Relaxed structures from a DFT study of the reaction O-H* + (O)2BCl* → (O)3B* + HCl (later ligand exchange; following O-H* + BCl3 → O-BCl2* + HCl and then O-H* + O-BCl2* → (O)2BCl* + HCl; the grafted B is bonded to two O of the surface) on amorphous SiO2 with 4.1 OH per nm²

They can include metastable forms and reference structures, such as a clean host or a free molecule. Learned potentials proposed many of the starting structures, and made any amorphous part.

A slab (BH9O60Si29), relaxed in r2SCAN+rVV10 with the first 34 atoms held:
99
Lattice="12.0481 0 0 -0.1842 12.0409 0 0 0 25" pbc="T T F"
H 6.495 8.504 6
H 1.397 2.37 6.221
H 5.891 4.253 6.189
H 11.44 11.547 6.236
O 0.269 11.59 6.618
O 0.771 2.226 6.933
O 8.161 3.645 7.092
H 10.634 4.226 7.212
Si 6.606 3.958 7.436
Si 6.571 8.685 7.449
Si 0.771 0.764 7.654
O 7.192 10.182 7.744
H 2.94 4.14 7.884
Si 9.444 3.98 8.027
O 5.941 2.668 8.148
O 7.549 7.546 8.092
O 5.076 8.57 8.086
O 2.237 0.405 8.21
O 6.488 5.182 8.481
O 9.145 0.083 8.704
O 11.695 0.874 8.784
O 9.067 5.368 8.81
O 3.884 10.753 8.875
O 9.703 2.679 8.951
Si 7.654 6.183 8.968
Si 7.948 10.878 9
Si 3.326 0.06 9.346
Si 10.2 1.178 9.301
Si 4.285 9.267 9.312
O 8.806 9.659 9.647
O 2.968 8.441 9.835
O 6.863 11.426 10.101
O 5.329 9.28 10.562
O 2.308 11.819 10.685
Si 3.032 4.287 9.333
O 3.021 5.879 9.507
O 4.475 1.166 9.668
Si 5.373 2.517 9.664
O 4.407 3.756 9.989
O 1.852 3.516 10.135
O 7.283 6.399 10.527
Si 2.841 7.03 10.597
O 6.564 2.667 10.77
O 10.407 1.081 10.89
Si 9.172 9.463 11.223
O 1.394 6.773 11.289
O 11.769 3.278 11.514
O 10.682 9.884 11.538
Si 1.331 3.255 11.648
O 4.095 7.09 11.635
O 9.131 3.214 11.731
O 8.966 7.941 11.682
Si 7.134 11.549 11.719
O 8.069 0.91 11.89
Si 10.513 2.351 11.888
Si 7.69 2.47 11.912
Si 7.615 7.09 11.936
Si 4.959 8.444 11.94
Si 1.982 0.216 12.145
O 8.165 10.376 12.108
O 1.906 1.847 12.239
O 0.335 11.637 12.312
O 6.412 8.038 12.471
O 1.745 4.515 12.607
Si 1.162 6.034 12.723
Si 11.48 10.42 12.83
O 5.953 11.594 12.845
O 4.097 9.332 12.967
O 11.666 5.984 13.248
O 7.844 6.085 13.171
O 2.682 11.556 13.303
O 10.805 1.775 13.364
O 7.249 2.778 13.439
O 0.233 9.155 13.438
O 1.957 7.029 13.74
O 10.508 11.108 13.936
Si 3.37 10.288 14.054
Si 10.446 0.598 14.414
Si 1.151 8.261 14.445
Si 5.955 11.591 14.512
O 8.839 0.714 14.611
O 9.643 7.253 14.628
Si 7.799 1.965 14.747
Si 10.99 6.364 14.695
Si 8.118 6.653 14.688
O 2.304 9.35 14.907
O 7.038 10.484 15.038
H 7.953 10.783 14.977
O 4.516 10.99 14.974
O 6.473 1.045 15.143
H 7.047 8.634 15.11
O 10.444 4.884 15.311
O 7.067 7.68 15.297
O 0.075 7.387 15.382
O 8.756 3.063 15.548
B 9.123 4.411 15.486
O 8.114 5.315 15.609
O 11.297 0.793 15.77
H 11.326 1.677 16.143

A slab (BH9O60Si29), relaxed in r2SCAN+rVV10 with the first 34 atoms held:
99
Lattice="12.0481 0 0 -0.1842 12.0409 0 0 0 25" pbc="T T F"
H 6.495 8.504 6
H 1.397 2.37 6.221
H 5.891 4.253 6.189
H 11.44 11.547 6.236
O 0.269 11.59 6.618
O 0.771 2.226 6.933
O 8.161 3.645 7.092
H 10.634 4.226 7.212
Si 6.606 3.958 7.436
Si 6.571 8.685 7.449
Si 0.771 0.764 7.654
O 7.192 10.182 7.744
H 2.94 4.14 7.884
Si 9.444 3.98 8.027
O 5.941 2.668 8.148
O 7.549 7.546 8.092
O 5.076 8.57 8.086
O 2.237 0.405 8.21
O 6.488 5.182 8.481
O 9.145 0.083 8.704
O 11.695 0.874 8.784
O 9.067 5.368 8.81
O 3.884 10.753 8.875
O 9.703 2.679 8.951
Si 7.654 6.183 8.968
Si 7.948 10.878 9
Si 3.326 0.06 9.346
Si 10.2 1.178 9.301
Si 4.285 9.267 9.312
O 8.806 9.659 9.647
O 2.968 8.441 9.835
O 6.863 11.426 10.101
O 5.329 9.28 10.562
O 2.308 11.819 10.685
Si 3.011 4.297 9.333
O 3.005 5.892 9.479
O 4.47 1.163 9.658
Si 5.36 2.513 9.661
O 4.382 3.745 9.989
O 1.8 3.594 10.152
O 7.325 6.449 10.528
Si 2.848 7.027 10.587
O 6.545 2.611 10.771
O 10.372 1.115 10.898
Si 9.197 9.484 11.215
O 1.41 6.8 11.31
O 10.674 10.031 11.487
O 11.733 3.305 11.569
O 4.132 7.041 11.592
Si 1.303 3.321 11.673
O 9.024 7.97 11.73
Si 7.107 11.494 11.708
O 9.041 3.183 11.785
Si 10.462 2.374 11.922
Si 4.974 8.404 11.922
O 8.016 0.85 11.99
Si 7.618 2.411 11.966
Si 7.676 7.098 11.958
Si 2.016 0.293 12.139
O 8.153 10.339 12.108
O 1.956 1.925 12.212
O 0.338 11.802 12.369
O 6.415 7.967 12.512
O 1.726 4.577 12.643
Si 1.196 6.116 12.773
Si 11.434 10.591 12.799
O 5.884 11.394 12.763
O 4.006 9.278 12.868
O 8.002 5.993 13.081
O 0.247 9.322 13.311
O 2.777 11.639 13.257
O 10.745 1.808 13.394
O 11.739 6.104 13.403
O 7.041 2.682 13.453
O 1.957 7.182 13.753
O 10.377 11.214 13.88
Si 3.384 10.303 13.961
Si 1.166 8.491 14.357
H 7.965 10.296 14.393
Si 5.965 11.305 14.422
Si 10.32 0.686 14.47
Si 8.607 5.74 14.541
O 8.76 0.972 14.795
Si 7.391 1.836 14.82
O 9.079 4.168 14.775
O 9.753 6.799 14.927
O 2.281 9.528 14.87
O 7.146 10.32 14.897
O 6.23 0.755 15.046
Si 11.351 6.51 14.952
O 4.564 10.727 14.956
O 0.116 7.848 15.421
B 7.939 4.118 15.605
O 7.453 5.419 15.695
O 11.243 0.778 15.79
O 7.382 2.955 16.009
O 11.711 5.291 15.956
H 11.308 1.63 16.227
H 0.233 5.5 16.698
